Relaxed surfaces of Li3Tm4Te8 (P-3m1)

Miller indices refer to the conventional cell with roughly a = 8.5 Å, c = 7.0 Å. A slab's termination, or an adsorbate's site, needn't be the most stable one. Unless it was free, the lattice is the bulk crystal's, which may come from another functional.

A (0001) slab (12 Li, 32 Te and 16 Tm atoms), relaxed in r2SCAN+rVV10:
60
Lattice="8.4093 0 0 0 14.5654 0 0 0 29.4282" pbc="T T F"
Li 6.306 3.578 8.044
Li 2.148 10.996 8.037
Li 0.006 7.263 8.062
Te 4.21 2.437 9.323
Te 2.098 6.082 9.344
Te 6.315 6.056 9.349
Te 0.021 9.704 9.297
Te 4.187 9.714 9.344
Te 6.322 13.366 9.339
Te 8.39 2.417 9.368
Te 2.088 13.347 9.378
Tm 4.233 0.009 11.096
Tm 2.113 3.636 11.101
Tm 4.183 7.304 11.149
Tm 6.307 10.954 11.085
Tm 6.287 3.602 11.226
Tm 0.03 7.29 11.227
Tm 2.104 10.92 11.223
Tm 8.382 14.545 11.169
Te 2.112 1.217 12.92
Te 4.185 4.877 12.946
Te 6.301 8.517 12.917
Te 6.296 1.197 12.992
Te 0.01 4.844 12.977
Te 2.115 8.491 12.993
Te 4.221 12.148 12.962
Te 8.391 12.114 12.964
Li 2.099 3.624 14.683
Li 6.303 3.659 14.745
Li 2.099 10.937 14.745
Li 6.303 10.911 14.683
Li 4.178 14.563 14.675
Li 8.383 7.285 14.753
Te 2.091 6.086 16.437
Te 6.319 13.357 16.435
Te 4.214 2.438 16.452
Te 8.39 2.406 16.483
Te 6.317 6.066 16.508
Te 0.016 9.7 16.467
Te 4.186 9.734 16.464
Te 2.096 13.331 16.511
Tm 2.082 3.681 18.202
Tm 6.309 10.928 18.205
Tm 4.235 14.558 18.202
Tm 6.318 3.647 18.328
Tm 0.028 7.274 18.332
Tm 4.177 7.303 18.259
Tm 2.103 10.894 18.343
Tm 8.388 14.544 18.28
Te 2.111 1.227 20.079
Te 6.302 1.201 20.085
Te 0.006 4.845 20.105
Te 4.186 4.866 20.06
Te 2.118 8.482 20.089
Te 6.292 8.501 20.051
Te 4.226 12.144 20.131
Te 8.392 12.134 20.084
Li 4.21 0.02 21.366
Li 2.101 3.705 21.384
Li 6.353 10.853 21.391

A (0001) slab (6 Li, 16 Te and 8 Tm atoms), relaxed in r2SCAN+rVV10 with the first 15 atoms held:
30
Lattice="8.4093 0 0 -4.2047 7.2827 0 0 0 27.7118" pbc="T T F"
Tm 0 0 11.182
Tm 4.205 0 11.182
Tm -2.102 3.641 11.182
Tm 2.102 3.641 11.182
Te 2.101 1.213 12.972
Te 6.308 1.213 12.972
Te 0 4.855 12.998
Te 4.205 4.856 12.972
Li 4.205 0 14.714
Li -2.102 3.641 14.714
Li 2.102 3.641 14.714
Te 4.205 2.428 16.43
Te 0 2.427 16.457
Te -2.103 6.069 16.457
Te 2.103 6.069 16.457
Li -2.05 3.671 8.068
Li 2.05 3.671 8.068
Li 0 7.223 8.068
Te 4.205 2.428 9.18
Te 0 2.409 9.277
Te -2.119 6.078 9.277
Te 2.119 6.078 9.277
Tm 0 0 18.276
Tm -2.09 3.648 18.318
Tm 2.09 3.648 18.318
Tm 0 7.269 18.318
Te 2.095 1.209 20.062
Te 6.315 1.209 20.062
Te 0 4.855 20.091
Te 4.205 4.864 20.062

A (10-11) slab (9 Li, 24 Te and 12 Tm atoms), relaxed in r2SCAN+rVV10 with the first 15 atoms held:
45
Lattice="8.4093 0 0 4.2047 10.1459 0 0 0 28.8744" pbc="T T F"
Te 4.205 2.646 12.74
Te 8.409 2.628 12.721
Tm 2.102 4.764 13.179
Tm 6.307 4.764 13.179
Li 4.205 9.837 13.179
Te 4.205 6.899 13.637
Te 8.409 6.882 13.617
Te 2.103 0.033 15.274
Te 6.306 0.033 15.274
Tm 4.205 2.15 15.714
Tm 8.409 2.15 15.714
Li 6.307 7.223 15.714
Li 10.512 7.223 15.714
Te 2.103 4.267 16.154
Te 6.306 4.267 16.154
Te 4.205 7.9 7.651
Te 8.409 7.972 7.677
Li 4.205 4.82 8.319
Tm 6.293 9.994 8.26
Tm 10.526 9.994 8.26
Te 8.409 1.941 8.408
Te 4.205 1.984 8.355
Te 6.316 5.28 10.202
Te 10.503 5.28 10.202
Li 2.105 2.344 10.528
Li 6.305 2.344 10.528
Tm 4.205 7.406 10.638
Tm 8.409 7.405 10.629
Te 6.314 9.515 11.156
Te 10.505 9.515 11.156
Te 4.205 7.531 17.742
Te 8.409 7.516 17.797
Tm 6.303 9.649 18.257
Tm 10.516 9.649 18.257
Li 8.409 4.587 18.439
Te 4.205 1.635 18.69
Te 8.409 1.655 18.713
Li 2.122 2.164 20.525
Li 6.287 2.164 20.525
Tm 4.205 6.976 20.605
Te 6.371 4.944 20.735
Te 10.447 4.944 20.735
Tm 8.409 7.094 20.728
Te 6.262 9.139 21.236
Te 10.557 9.139 21.236

A (10-12) slab (12 Li, 32 Te and 16 Tm atoms), relaxed in r2SCAN+rVV10 with the first 28 atoms held:
60
Lattice="8.4093 0 0 0 16.188 0 0 0 29.116" pbc="T T F"
Te 0 0.139 11.908
Te 4.205 0.149 11.932
Li 4.205 3.083 12.417
Tm 0 11.177 12.417
Tm 4.205 11.177 12.417
Te 0 6.026 12.926
Te 4.205 6.016 12.902
Te 2.103 13.049 13.498
Te 6.306 13.049 13.498
Tm 2.102 7.9 14.006
Tm 6.307 7.9 14.006
Li 2.102 15.994 14.006
Li 6.307 15.994 14.006
Te 2.101 2.751 14.514
Te 6.308 2.751 14.514
Te 0 9.785 15.11
Te 4.205 9.774 15.086
Tm 0 4.624 15.595
Tm 4.205 4.624 15.595
Li 0 12.718 15.595
Te 0 15.651 16.08
Te 4.205 15.662 16.104
Te 2.101 6.496 16.676
Te 6.308 6.496 16.676
Tm 2.102 1.348 17.184
Tm 6.307 1.348 17.184
Li 2.102 9.442 17.184
Li 6.307 9.442 17.184
Li 2.149 13.286 7.975
Li 6.26 13.286 7.975
Te 2.064 15.971 8.146
Te 6.345 15.971 8.146
Tm 4.205 1.542 9.315
Tm 0 1.624 9.417
Li 0 9.733 9.63
Te 0 12.541 9.59
Te 4.205 12.595 9.678
Te 2.163 3.569 9.87
Te 6.247 3.569 9.87
Tm 2.099 14.493 10.87
Tm 6.31 14.493 10.87
Li 2.089 5.994 11.096
Li 6.32 5.994 11.096
Te 2.11 9.259 11.283
Te 6.299 9.259 11.283
Te 2.105 12.423 17.602
Te 6.304 12.423 17.602
Te 0 3.211 18.253
Te 4.205 3.262 18.282
Li 4.205 6.256 18.639
Tm 0 14.275 18.839
Tm 4.205 14.277 18.794
Te 0 9.076 19.297
Te 4.205 9.012 19.37
Te 2.105 16.151 19.844
Te 6.304 16.151 19.844
Tm 2.093 10.99 20.169
Tm 6.317 10.99 20.169
Te 0 12.705 21.405
Te 4.205 12.723 21.369
